Relaxed surfaces of KCu3S2 (P-3m1)

Miller indices refer to the conventional cell with roughly a = 5.3 Å, c = 5.0 Å. A slab's termination, or an adsorbate's site, needn't be the most stable one. Unless it was free, the lattice is the bulk crystal's, which may come from another functional.

A (0001) slab (9 Cu, 3 K and 6 S atoms), relaxed in r2SCAN+rVV10 with the first 8 atoms held:
18
Lattice="5.1439 0 0 -2.5719 4.4547 0 0 0 31.7555" pbc="T T F"
S 0 2.97 12.278
K 0 0 13.629
S 2.572 1.485 14.98
Cu 2.572 0 16.553
Cu -1.286 2.227 16.553
Cu 1.286 2.227 16.553
S 0 2.97 18.127
K 0 0 19.478
K 0 0 8.245
S 2.572 1.485 9.105
Cu 2.572 0.004 10.714
Cu 1.289 2.225 10.714
Cu 3.855 2.225 10.714
S 2.572 1.485 20.702
Cu 2.572 0.002 22.288
Cu 1.287 2.227 22.288
Cu 3.856 2.227 22.288
S 0 2.97 23.826
